Relaxed structures: V6GeSb

One point defect at a time was put into V6GeSb: Ge vacancy; Sb-on-Ge antisite; N interstitial. The perfect cell has 32 atoms. Its lattice was held, and the atoms relaxed.

V6GeSb (Pm-3), relaxed in r2SCAN:
{"group": "Pm-3", "cell": {"a": 4.826}, "sites": [["Ge", "1a", 0, 0, 0], ["Sb", "1b", 0.5, 0.5, 0.5], ["V", "6g", 0, 0.2405, 0.5]]}

V6GeSb (Pm-3), relaxed in PBEsol:
{"group": "Pm-3", "cell": {"a": 4.793}, "sites": [["Ge", "1a", 0, 0, 0], ["Sb", "1b", 0.5, 0.5, 0.5], ["V", "6g", 0, 0.2385, 0.5]]}

A neutral Ge vacancy in V6GeSb (Pm-3), 32-atom cell, relaxed in r2SCAN:
{"group": "Im-3", "cell": {"a": 9.652}, "sites": [["Ge", "6b", 0, 0, 0.5], ["Sb", "8c", 0.25, 0.25, 0.25], ["V", "24g", 0, 0.1207, 0.2526], ["V", "24g", 0, 0.3776, 0.2495]]}

A neutral Ge vacancy in V6GeSb (Pm-3), 32-atom cell, relaxed in PBEsol:
{"group": "Im-3", "cell": {"a": 9.585}, "sites": [["Ge", "6b", 0, 0, 0.5], ["Sb", "8c", 0.25, 0.25, 0.25], ["V", "24g", 0, 0.1153, 0.2516], ["V", "24g", 0, 0.3795, 0.2494]]}

A neutral Sb-on-Ge antisite in V6GeSb (Pm-3), 32-atom cell, relaxed in r2SCAN:
{"group": "Im-3", "cell": {"a": 9.652}, "sites": [["Ge", "6b", 0, 0, 0.5], ["Sb", "2a", 0, 0, 0], ["Sb", "8c", 0.25, 0.25, 0.25], ["V", "24g", 0, 0.1221, 0.2563], ["V", "24g", 0, 0.38, 0.2501]]}

A neutral Sb-on-Ge antisite in V6GeSb (Pm-3), 32-atom cell, relaxed in PBEsol:
{"group": "Im-3", "cell": {"a": 9.585}, "sites": [["Ge", "6b", 0, 0, 0.5], ["Sb", "2a", 0, 0, 0], ["Sb", "8c", 0.25, 0.25, 0.25], ["V", "24g", 0, 0.1214, 0.2562], ["V", "24g", 0, 0.3808, 0.2499]]}

A neutral N interstitial in V6GeSb (Pm-3), 32-atom cell, relaxed in r2SCAN:
33
Lattice="4.8259 4.8259 4.8259 -4.8259 4.8259 -4.8259 -4.8259 -4.8259 4.8259" pbc="T T T"
V -3.624 4.838 -2.4
V -4.693 2.577 -1.201
V -7.477 1.084 0.035
V -2.402 1.191 0.035
N -5.987 2.078 0.035
V -2.349 3.672 0.035
Ge -4.725 4.916 0.035
V -2.349 5.991 0.035
V 0.04 2.418 1.186
V 0.038 7.218 1.198
V -4.693 2.577 1.271
Sb -7.166 -2.41 2.436
V -3.642 0.038 2.425
V -1.122 4.815 2.408
V -5.948 -0.011 2.487
V -1.126 -0.003 2.474
Sb -2.34 2.416 2.46
Sb 2.423 2.431 2.511
V -3.624 4.838 2.47
V 1.184 4.864 2.471
V -4.786 -2.408 3.709
V -4.788 2.392 3.697
V 0.031 2.404 3.697
V -2.322 -1.156 4.861
Ge -4.751 -0.003 4.861
V -2.338 1.184 4.861
V -2.409 3.649 4.861
V 2.428 3.676 4.861
Ge 0.064 4.739 4.861
Ge 4.739 4.785 4.861
V 0.031 2.404 6.024
V -1.126 -0.003 7.248
Sb 2.423 2.431 7.211

A neutral N interstitial in V6GeSb (Pm-3), 32-atom cell, relaxed in PBEsol:
33
Lattice="4.7927 4.7927 4.7927 -4.7927 4.7927 -4.7927 -4.7927 -4.7927 4.7927" pbc="T T T"
V -3.603 4.806 -2.387
V -4.66 2.557 -1.204
V -7.428 1.068 0.035
V -2.387 1.186 0.035
N -5.937 2.054 0.035
V -2.337 3.648 0.035
Ge -4.696 4.878 0.035
V -2.335 5.949 0.035
V 0.04 2.401 1.179
V 0.037 7.169 1.179
V -4.66 2.557 1.273
Sb -7.113 -2.392 2.419
V -3.618 0.038 2.407
Sb -2.321 2.401 2.443
V -1.11 4.785 2.394
V -5.902 -0.008 2.468
V -1.119 -0.003 2.455
Sb 2.409 2.413 2.488
V -3.603 4.806 2.456
V 1.174 4.831 2.455
V -4.752 -2.392 3.683
V -4.756 2.376 3.683
V 0.033 2.39 3.672
V -2.304 -1.153 4.827
Ge -4.719 -0.005 4.827
V -2.324 1.177 4.827
V -2.389 3.62 4.827
V 2.407 3.65 4.827
Ge 0.057 4.717 4.827
Ge 4.701 4.754 4.827
V 0.033 2.39 5.982
V -1.119 -0.003 7.2
Sb 2.409 2.413 7.167
